Relaxed crystal structures

CaPdTl (P-62m), relaxed in r2SCAN:
{"group": "P-62m", "cell": {"a": 7.732, "c": 4.015}, "sites": [["Ca", "3f", 0.4014, 0, 0], ["Tl", "3g", 0.7356, 0, 0.5], ["Pd", "1a", 0, 0, 0], ["Pd", "2d", "1/3", "2/3", 0.5]]}

CaAuAs (P-62m), relaxed in r2SCAN:
{"group": "P-62m", "cell": {"a": 7.18, "c": 4.246}, "sites": [["Ca", "3f", 0.4074, 0, 0], ["Au", "3g", 0.7367, 0, 0.5], ["As", "1a", 0, 0, 0], ["As", "2d", "1/3", "2/3", 0.5]]}

Ca3Au3BiAs2 (P-62m), relaxed in r2SCAN:
{"group": "P-62m", "cell": {"a": 7.513, "c": 4.204}, "sites": [["Ca", "3f", 0.4169, 0, 0], ["Au", "3g", 0.7122, 0, 0.5], ["Bi", "1a", 0, 0, 0], ["As", "2d", "1/3", "2/3", 0.5]]}

Ca3Ag3Sb2P (P-62m), relaxed in r2SCAN:
{"group": "P-62m", "cell": {"a": 7.388, "c": 4.446}, "sites": [["Ca", "3f", 0.3919, 0, 0], ["Ag", "3g", 0.7643, 0, 0.5], ["P", "1a", 0, 0, 0], ["Sb", "2d", "1/3", "2/3", 0.5]]}

CaCuSb (P-62m), relaxed in r2SCAN:
{"group": "P-62m", "cell": {"a": 7.153, "c": 4.49}, "sites": [["Ca", "3f", 0.4312, 0, 0], ["Cu", "3g", 0.7648, 0, 0.5], ["Sb", "1a", 0, 0, 0], ["Sb", "2d", "1/3", "2/3", 0.5]]}

CaAuBi (P-62m), relaxed in r2SCAN:
{"group": "P-62m", "cell": {"a": 7.812, "c": 4.433}, "sites": [["Ca", "3f", 0.4099, 0, 0], ["Au", "3g", 0.733, 0, 0.5], ["Bi", "1a", 0, 0, 0], ["Bi", "2d", "1/3", "2/3", 0.5]]}

Ca3Au3SnAs2 (P-62m), relaxed in r2SCAN:
{"group": "P-62m", "cell": {"a": 7.385, "c": 4.179}, "sites": [["Ca", "3f", 0.4251, 0, 0], ["Au", "3g", 0.7335, 0, 0.5], ["Sn", "1a", 0, 0, 0], ["As", "2d", "1/3", "2/3", 0.5]]}

Ca3Ag3AuP2 (P-62m), relaxed in r2SCAN:
{"group": "P-62m", "cell": {"a": 7.151, "c": 4.208}, "sites": [["Ca", "3f", 0.4189, 0, 0], ["Ag", "3g", 0.7443, 0, 0.5], ["Au", "1a", 0, 0, 0], ["P", "2d", "1/3", "2/3", 0.5]]}

Ca3Ag3TlP2 (P-62m), relaxed in PBEsol:
{"group": "P-62m", "cell": {"a": 7.153, "c": 4.205}, "sites": [["Ca", "3f", 0.4295, 0, 0], ["Ag", "3g", 0.733, 0, 0.5], ["Tl", "1a", 0, 0, 0], ["P", "2d", "1/3", "2/3", 0.5]]}

Ca3Au3SnP2 (P-62m), relaxed in r2SCAN:
{"group": "P-62m", "cell": {"a": 7.274, "c": 4.12}, "sites": [["Ca", "3f", 0.4234, 0, 0], ["Au", "3g", 0.7226, 0, 0.5], ["Sn", "1a", 0, 0, 0], ["P", "2d", "1/3", "2/3", 0.5]]}

Ca3Au3InAs2 (P-62m), relaxed in r2SCAN:
{"group": "P-62m", "cell": {"a": 7.326, "c": 4.213}, "sites": [["Ca", "3f", 0.4285, 0, 0], ["Au", "3g", 0.7413, 0, 0.5], ["In", "1a", 0, 0, 0], ["As", "2d", "1/3", "2/3", 0.5]]}

Ca3Au3PbAs2 (P-62m), relaxed in r2SCAN:
{"group": "P-62m", "cell": {"a": 7.513, "c": 4.148}, "sites": [["Ca", "3f", 0.4186, 0, 0], ["Au", "3g", 0.7161, 0, 0.5], ["Pb", "1a", 0, 0, 0], ["As", "2d", "1/3", "2/3", 0.5]]}
